Relaxed crystal structures

Rb2PbF6 (P-3m1), relaxed in r2SCAN:
{"group": "P-3m1", "cell": {"a": 6.174, "c": 4.763}, "sites": [["Rb", "2d", "1/3", "2/3", 0.708], ["Pb", "1a", 0, 0, 0], ["F", "6i", 0.1641, 0.8359, 0.2333]]}

Na2HfF6 (P-31m), relaxed in PBEsol:
{"group": "P-31m", "cell": {"a": 5.506, "c": 4.796}, "sites": [["Na", "2d", "1/3", "2/3", 0.5], ["Hf", "1a", 0, 0, 0], ["F", "6k", 0.2984, 0, 0.2408]]}

Na2HfF6 (C2/c), relaxed in r2SCAN:
{"group": "C2/c", "cell": {"a": 6.004, "b": 10.536, "c": 6.864, "beta": 95.59}, "sites": [["Hf", "4e", 0, 0.043, 0.25], ["Na", "8f", -0.011, 0.3329, -0.0093], ["F", "8f", 0.0629, 0.8931, 0.0504], ["F", "8f", 0.2096, 0.1959, 0.2178], ["F", "8f", 0.3109, -0.0212, 0.3439]]}
